Relaxed structures from a DFT study of B at the Σ9 (114)[1-10] symmetric tilt grain boundary in bcc W

They can include metastable forms and reference structures, such as a clean host or a free molecule. Learned potentials proposed many of the starting structures, and made any amorphous part.

A bicrystal and its third vector (BW136), relaxed in r2SCAN:
137
Lattice="8.9633 0 0 0 9.507 0.0052 0 0.0142 26.1291" pbc="T T T"
W 3.361 2.412 0.055
W 7.843 2.415 0.055
W 1.119 7.176 0.054
W 5.603 7.176 0.054
W 1.12 4.506 0.327
W 5.603 4.506 0.327
W 7.843 9.263 0.347
W 3.361 9.259 0.352
W 1.12 1.889 1.45
W 5.603 1.889 1.45
W 3.361 6.639 1.447
W 7.843 6.64 1.447
W 3.361 4.044 2.113
W 7.843 4.045 2.116
W 1.121 8.797 2.118
W 5.602 8.797 2.118
W 3.361 1.349 2.864
W 7.843 1.349 2.865
W 1.12 6.103 2.861
W 5.602 6.103 2.861
W 1.121 3.483 3.601
W 5.602 3.483 3.601
W 3.361 8.234 3.603
W 7.843 8.235 3.604
W 1.12 0.821 4.367
W 5.603 0.821 4.367
W 3.361 5.573 4.367
W 7.843 5.574 4.367
W 3.361 2.945 5.091
W 7.843 2.946 5.094
W 1.121 7.698 5.095
W 5.602 7.698 5.095
W 3.361 0.305 5.841
W 7.843 0.306 5.845
W 1.12 5.059 5.844
W 5.602 5.059 5.844
W 1.121 2.421 6.596
W 5.602 2.421 6.596
W 3.361 7.175 6.593
W 7.843 7.175 6.599
W 3.361 4.534 7.35
W 7.843 4.53 7.347
W 1.12 9.286 7.343
W 5.603 9.286 7.343
W 3.361 1.902 8.076
W 7.843 1.901 8.08
W 1.119 6.652 8.083
W 5.604 6.652 8.083
W 1.118 4.02 8.825
W 5.605 4.02 8.825
W 3.361 8.764 8.815
W 7.843 8.776 8.827
W 1.116 1.359 9.587
W 5.606 1.359 9.587
W 3.361 6.098 9.576
W 7.843 6.109 9.588
W 1.119 8.236 10.342
W 5.604 8.236 10.341
W 3.361 3.502 10.354
W 7.843 3.493 10.36
W 3.361 0.804 10.985
W 7.843 0.792 11.031
W 1.121 5.538 11.034
W 5.602 5.538 11.034
W 1.123 2.959 11.751
W 5.599 2.959 11.751
W 3.361 7.719 11.761
W 7.843 7.715 11.75
B 3.361 0.049 13.129
W 3.361 2.335 13.129
W 7.843 2.356 13.123
W 1.088 7.061 13.122
W 5.634 7.061 13.122
W 1.096 0.215 13.434
W 5.627 0.215 13.434
W 3.361 5.033 13.408
W 7.843 5.012 13.398
W 1.119 2.892 14.521
W 5.604 2.892 14.522
W 7.843 7.64 14.528
W 3.361 7.673 14.506
W 7.843 0.741 15.206
W 1.128 5.494 15.206
W 5.595 5.494 15.206
W 3.361 0.768 15.282
W 3.361 3.444 15.942
W 7.843 3.44 15.939
W 1.12 8.189 15.939
W 5.603 8.189 15.939
W 1.111 1.306 16.692
W 5.612 1.306 16.692
W 3.361 6.048 16.692
W 7.843 6.053 16.685
W 1.119 3.96 17.45
W 5.604 3.96 17.45
W 7.843 8.713 17.449
W 3.361 8.707 17.459
W 3.361 1.84 18.188
W 7.843 1.838 18.184
W 1.12 6.59 18.181
W 5.603 6.59 18.181
W 3.361 4.478 18.929
W 7.843 4.475 18.929
W 1.12 9.227 18.929
W 5.602 9.227 18.929
W 1.12 2.363 19.684
W 5.602 2.363 19.684
W 3.361 7.114 19.686
W 7.843 7.114 19.68
W 3.361 0.25 20.432
W 7.843 0.251 20.431
W 1.12 5.004 20.43
W 5.602 5.004 20.43
W 3.361 2.884 21.173
W 7.843 2.885 21.17
W 1.12 7.637 21.167
W 5.602 7.637 21.167
W 1.12 0.762 21.905
W 5.602 0.762 21.905
W 3.361 5.515 21.907
W 7.843 5.514 21.907
W 1.121 3.426 22.677
W 5.601 3.426 22.677
W 3.361 8.179 22.67
W 7.843 8.179 22.67
W 3.361 1.292 23.436
W 7.843 1.292 23.435
W 1.12 6.046 23.436
W 5.602 6.046 23.436
W 3.361 4.004 24.119
W 7.843 4.002 24.115
W 1.121 8.755 24.108
W 5.601 8.755 24.108
W 1.12 1.825 24.824
W 5.602 1.825 24.824
W 3.361 6.587 24.824
W 7.843 6.585 24.823

A bicrystal and its third vector (W136), relaxed in r2SCAN:
136
Lattice="8.9633 0 0 0 9.507 0 0 0 26.0831" pbc="T T T"
W 3.361 2.42 0.054
W 7.843 2.42 0.054
W 1.12 7.173 0.054
W 5.602 7.173 0.054
W 1.12 4.506 0.339
W 5.602 4.506 0.339
W 3.361 9.259 0.339
W 7.843 9.259 0.339
W 1.12 1.887 1.448
W 5.602 1.887 1.448
W 3.361 6.641 1.448
W 7.843 6.641 1.448
W 3.361 4.043 2.116
W 7.843 4.043 2.116
W 1.12 8.796 2.116
W 5.602 8.796 2.116
W 3.361 1.348 2.862
W 7.843 1.348 2.862
W 1.12 6.102 2.862
W 5.602 6.102 2.862
W 1.12 3.481 3.602
W 5.602 3.481 3.602
W 3.361 8.234 3.602
W 7.843 8.234 3.602
W 1.12 0.82 4.365
W 5.602 0.82 4.365
W 3.361 5.573 4.365
W 7.843 5.573 4.365
W 3.361 2.944 5.093
W 7.843 2.944 5.093
W 1.12 7.698 5.093
W 5.602 7.698 5.093
W 3.361 0.305 5.842
W 7.843 0.305 5.842
W 1.12 5.058 5.842
W 5.602 5.058 5.842
W 1.12 2.42 6.596
W 5.602 2.42 6.596
W 3.361 7.173 6.596
W 7.843 7.173 6.596
W 3.361 4.53 7.344
W 7.843 4.53 7.344
W 1.12 9.284 7.344
W 5.602 9.284 7.344
W 3.361 1.898 8.08
W 7.843 1.898 8.08
W 1.12 6.651 8.08
W 5.602 6.651 8.08
W 1.12 4.019 8.82
W 5.602 4.019 8.82
W 3.361 8.773 8.82
W 7.843 8.773 8.82
W 1.12 1.355 9.586
W 5.602 1.355 9.586
W 3.361 6.109 9.586
W 7.843 6.109 9.586
W 3.361 3.489 10.35
W 7.843 3.489 10.35
W 1.12 8.243 10.35
W 5.602 8.243 10.35
W 3.361 0.78 11.024
W 7.843 0.78 11.024
W 1.12 5.533 11.024
W 5.602 5.533 11.024
W 1.12 2.954 11.738
W 5.602 2.954 11.738
W 3.361 7.707 11.738
W 7.843 7.707 11.738
W 3.361 2.334 13.096
W 7.843 2.334 13.096
W 1.12 7.087 13.096
W 5.602 7.087 13.096
W 1.12 0.248 13.381
W 5.602 0.248 13.381
W 3.361 5.001 13.381
W 7.843 5.001 13.381
W 1.12 2.866 14.489
W 5.602 2.866 14.489
W 3.361 7.62 14.489
W 7.843 7.62 14.489
W 3.361 0.711 15.158
W 7.843 0.711 15.158
W 1.12 5.464 15.158
W 5.602 5.464 15.158
W 3.361 3.405 15.903
W 7.843 3.405 15.903
W 1.12 8.159 15.903
W 5.602 8.159 15.903
W 1.12 1.273 16.644
W 5.602 1.273 16.644
W 3.361 6.026 16.644
W 7.843 6.026 16.644
W 1.12 3.934 17.407
W 5.602 3.934 17.407
W 3.361 8.687 17.407
W 7.843 8.687 17.407
W 3.361 1.809 18.135
W 7.843 1.809 18.135
W 1.12 6.562 18.135
W 5.602 6.562 18.135
W 3.361 4.449 18.884
W 7.843 4.449 18.884
W 1.12 9.202 18.884
W 5.602 9.202 18.884
W 1.12 2.334 19.637
W 5.602 2.334 19.637
W 3.361 7.087 19.637
W 7.843 7.087 19.637
W 3.361 0.223 20.386
W 7.843 0.223 20.386
W 1.12 4.977 20.386
W 5.602 4.977 20.386
W 3.361 2.856 21.122
W 7.843 2.856 21.122
W 1.12 7.609 21.122
W 5.602 7.609 21.122
W 1.12 0.734 21.862
W 5.602 0.734 21.862
W 3.361 5.488 21.862
W 7.843 5.488 21.862
W 1.12 3.398 22.627
W 5.602 3.398 22.627
W 3.361 8.152 22.627
W 7.843 8.152 22.627
W 3.361 1.264 23.391
W 7.843 1.264 23.391
W 1.12 6.018 23.391
W 5.602 6.018 23.391
W 3.361 3.974 24.065
W 7.843 3.974 24.065
W 1.12 8.727 24.065
W 5.602 8.727 24.065
W 1.12 1.8 24.779
W 5.602 1.8 24.779
W 3.361 6.553 24.779
W 7.843 6.553 24.779

A bicrystal and its third vector (BW68), relaxed in r2SCAN:
69
Lattice="6.7224 -4.7535 -0.0043 2.2408 4.7535 0.0035 -0.0023 0.0205 26.1632" pbc="T T T"
W 5.602 -2.333 0.052
W 3.363 2.421 0.055
W 3.359 -0.241 0.335
W 7.844 -0.244 0.341
W 1.121 1.888 1.449
W 5.603 1.889 1.451
W 1.121 -0.708 2.116
W 5.603 -0.709 2.114
W 5.603 -3.403 2.862
W 3.362 1.35 2.863
W 3.361 -1.271 3.6
W 7.844 -1.271 3.6
W 1.121 0.821 4.368
W 5.602 0.82 4.369
W 5.603 -1.809 5.09
W 3.362 2.945 5.095
W 3.362 0.305 5.845
W 7.844 0.305 5.846
W 3.363 -2.333 6.592
W 7.843 -2.332 6.595
W 1.121 -0.222 7.342
W 5.603 -0.221 7.344
W 5.605 -2.854 8.079
W 3.36 1.899 8.08
W 3.359 -0.747 8.819
W 7.846 -0.733 8.827
W 5.605 1.342 9.579
W 1.118 1.358 9.59
W 5.603 -1.273 10.343
W 3.361 3.498 10.347
W 3.365 0.804 10.996
W 7.841 0.792 11.04
W 3.36 -1.786 11.773
W 7.847 -1.79 11.759
W 5.635 -2.429 13.143
W 3.33 2.306 13.15
B 3.358 0.045 13.152
W 1.083 0.231 13.385
W 5.628 0.231 13.442
W 3.358 -1.82 14.526
W 7.844 -1.848 14.547
W 7.832 0.764 15.245
W 3.365 0.783 15.312
W 5.601 -1.302 15.965
W 3.358 3.469 15.968
W 1.111 1.324 16.722
W 5.605 1.313 16.727
W 3.355 -0.786 17.484
W 7.842 -0.776 17.475
W 5.599 -2.898 18.215
W 3.356 1.855 18.223
W 1.116 -0.262 18.96
W 5.599 -0.262 18.958
W 1.115 2.38 19.714
W 5.6 2.379 19.718
W 3.357 0.267 20.463
W 7.839 0.267 20.463
W 5.598 -1.853 21.2
W 3.358 2.902 21.204
W 1.117 0.778 21.94
W 5.598 0.778 21.939
W 3.358 -1.312 22.705
W 7.839 -1.311 22.702
W 5.6 -3.446 23.465
W 3.357 1.308 23.469
W 1.117 -0.736 24.143
W 5.599 -0.735 24.143
W 1.116 1.845 24.857
W 5.599 1.845 24.857

A bicrystal and its third vector (W68), relaxed in r2SCAN:
68
Lattice="6.7224 -4.7535 0 2.2408 4.7535 0 0 0 26.0855" pbc="T T T"
W 5.601 -2.334 0.054
W 3.36 2.42 0.054
W 3.36 -0.247 0.34
W 7.841 -0.247 0.34
W 1.12 1.888 1.447
W 5.602 1.888 1.447
W 1.12 -0.711 2.117
W 5.602 -0.711 2.117
W 5.602 -3.406 2.862
W 3.361 1.348 2.862
W 3.361 -1.273 3.603
W 7.843 -1.273 3.603
W 1.12 0.819 4.366
W 5.602 0.819 4.366
W 5.602 -1.81 5.093
W 3.361 2.943 5.093
W 3.361 0.304 5.843
W 7.843 0.304 5.843
W 3.362 -2.335 6.596
W 7.843 -2.335 6.596
W 1.121 -0.225 7.345
W 5.602 -0.225 7.345
W 5.602 -2.857 8.08
W 3.361 1.896 8.08
W 3.361 -0.736 8.821
W 7.843 -0.736 8.821
W 1.12 1.354 9.586
W 5.602 1.354 9.586
W 5.602 -1.265 10.35
W 3.361 3.488 10.35
W 3.362 0.779 11.025
W 7.843 0.779 11.025
W 3.362 -1.802 11.739
W 7.843 -1.802 11.739
W 5.603 -2.42 13.097
W 3.362 2.334 13.097
W 1.122 0.247 13.383
W 5.603 0.247 13.383
W 3.362 -1.888 14.49
W 7.843 -1.888 14.49
W 3.361 0.711 15.16
W 7.843 0.711 15.16
W 5.602 -1.348 15.905
W 3.361 3.406 15.905
W 1.121 1.273 16.646
W 5.602 1.273 16.646
W 3.361 -0.819 17.408
W 7.843 -0.819 17.408
W 5.602 -2.943 18.136
W 3.361 1.81 18.136
W 1.12 -0.304 18.886
W 5.602 -0.304 18.886
W 1.12 2.335 19.639
W 5.602 2.335 19.639
W 3.361 0.225 20.387
W 7.843 0.225 20.387
W 5.602 -1.896 21.123
W 3.361 2.857 21.123
W 1.12 0.736 21.863
W 5.602 0.736 21.863
W 3.361 -1.354 22.629
W 7.843 -1.354 22.629
W 5.602 -3.488 23.393
W 3.362 1.265 23.393
W 1.12 -0.779 24.068
W 5.602 -0.779 24.068
W 1.12 1.802 24.782
W 5.601 1.802 24.782

A bicrystal and its third vector (BW34), relaxed in r2SCAN:
35
Lattice="4.4816 0 0 -2.2408 4.7535 0.0072 0.0001 0.0395 26.2116" pbc="T T T"
W -1.121 2.418 0.063
W 1.12 4.509 0.348
W 1.12 1.888 1.458
W -1.121 4.042 2.127
W 3.361 1.348 2.873
W 1.12 3.481 3.612
W 1.12 0.82 4.374
W -1.121 2.945 5.103
W 3.361 0.306 5.857
W 1.12 2.424 6.606
W -1.121 4.537 7.355
W 3.361 1.905 8.09
W 1.12 4.013 8.839
W 1.12 1.358 9.594
W -1.121 3.502 10.354
W 3.361 0.822 11.016
W 1.12 2.976 11.801
B 3.361 0.05 13.187
W 1.12 0.219 13.189
W 3.361 2.29 13.188
W 1.12 2.974 14.573
W 3.361 0.822 15.357
W -1.121 3.502 16.021
W 1.12 1.356 16.78
W 1.12 4.011 17.536
W 3.361 1.901 18.282
W -1.121 4.536 19.018
W 1.12 2.423 19.77
W 3.361 0.307 20.517
W -1.121 2.942 21.259
W 1.12 0.817 21.996
W 1.12 3.481 22.764
W 3.361 1.345 23.523
W -1.121 4.054 24.203
W 1.12 1.88 24.913

A bicrystal and its third vector (W34), relaxed in r2SCAN:
{"group": "Cmc2_1", "cell": {"a": 4.482, "b": 9.507, "c": 26.091}, "sites": [["W", "4a", 0, 0.0046, 0.2529], ["W", "4a", 0, 0.0512, 0.5555], ["W", "4a", 0, 0.0608, 0.45], ["W", "4a", 0, 0.1072, 0.8675], ["W", "4a", 0, 0.1163, 0.1381], ["W", "4a", 0, 0.1637, 0.6674], ["W", "4a", 0, 0.1729, 0.3381], ["W", "4a", 0, 0.2246, 0.0133], ["W", "4a", 0, 0.2735, 0.7815], ["W", "4a", 0, 0.2822, 0.224], ["W", "4a", 0, 0.3247, 0.5812], ["W", "4a", 0, 0.3323, 0.4225], ["W", "4a", 0, 0.3828, 0.8968], ["W", "4a", 0, 0.3919, 0.1098], ["W", "4a", 0, 0.4401, 0.6953], ["W", "4a", 0, 0.4498, 0.3097], ["W", "4a", 0, 0.4956, 0.5021]]}
